Relaxed structures: Pnma TiSi(210) on Fddd TiSi2(111)

2 cells of TiSi(210) on 4 of TiSi2(111), with [001] along [1-10]; the film is strained by −2.9% and −4.7% in the plane and +1.6% along its normal. The learned potential PET-MAD placed the film on the substrate, for up to three pairs of terminations. DFT then relaxed up to 6 Å on each side of the interface, with the rest of the substrate held and the rest of the film rigid, and the same atoms of each slab alone.

The strained slab of Pnma TiSi(210) alone (40 Si and 40 Ti atoms), relaxed in r2SCAN+rVV10:
80
Lattice="4.7565 0 0 0.0416 18.9162 0 0 0 25.6" pbc="T T F"
Si 2.512 2.089 7.294
Si 3.444 6.818 7.294
Si 2.533 11.547 7.294
Si 3.465 16.276 7.294
Ti 3.577 4.386 7.732
Ti 2.385 9.116 7.734
Ti 3.598 13.844 7.732
Ti 2.406 18.574 7.734
Si 1.143 3.774 8.101
Si 0.062 8.503 8.098
Si 1.164 13.232 8.101
Si 0.083 17.961 8.098
Ti 0.034 1.541 8.261
Ti 1.164 6.27 8.26
Ti 0.055 10.999 8.261
Ti 1.185 15.728 8.26
Si 2.445 4.685 9.935
Si 3.524 9.415 9.934
Si 2.465 14.143 9.935
Si 3.545 18.873 9.934
Ti 2.413 2.204 10.032
Ti 3.541 6.933 10.03
Ti 2.434 11.662 10.032
Ti 3.562 16.391 10.03
Ti 0.016 4.096 10.595
Ti 1.194 8.825 10.593
Ti 0.037 13.554 10.595
Ti 1.215 18.283 10.593
Si 0.126 1.621 10.782
Si 1.071 6.351 10.782
Si 0.146 11.079 10.782
Si 1.092 15.809 10.782
Si 3.458 2.552 12.38
Si 2.501 7.281 12.38
Si 3.479 12.01 12.38
Si 2.522 16.739 12.38
Ti 3.531 0.067 12.522
Ti 2.414 4.797 12.524
Ti 3.552 9.525 12.522
Ti 2.435 14.255 12.524
Ti 1.161 1.963 13.072
Ti 0.041 6.692 13.073
Ti 1.182 11.421 13.072
Ti 0.062 16.15 13.073
Si 0.112 4.217 13.21
Si 1.097 8.947 13.209
Si 0.133 13.675 13.21
Si 1.118 18.405 13.209
Si 2.508 0.397 14.813
Si 3.441 5.128 14.812
Si 2.528 9.855 14.813
Si 3.462 14.586 14.812
Ti 3.553 2.658 14.983
Ti 2.402 7.386 14.985
Ti 3.574 12.116 14.983
Ti 2.422 16.845 14.985
Si 1.123 2.066 15.632
Ti 1.154 4.543 15.563
Si 0.075 6.795 15.632
Ti 0.058 9.272 15.564
Si 1.144 11.524 15.632
Ti 1.175 14.001 15.563
Si 0.095 16.253 15.632
Ti 0.079 18.73 15.564
Ti 2.404 0.462 17.33
Ti 3.546 5.19 17.328
Ti 2.424 9.92 17.33
Ti 3.567 14.648 17.328
Si 2.425 2.964 17.457
Si 3.535 7.692 17.457
Si 2.446 12.422 17.457
Si 3.555 17.15 17.457
Ti 4.758 2.35 17.834
Ti 1.201 7.077 17.833
Ti 4.779 11.808 17.834
Ti 1.222 16.535 17.833
Si 1.083 4.65 18.306
Si 0.129 9.381 18.303
Si 1.104 14.108 18.306
Si 0.15 18.839 18.303
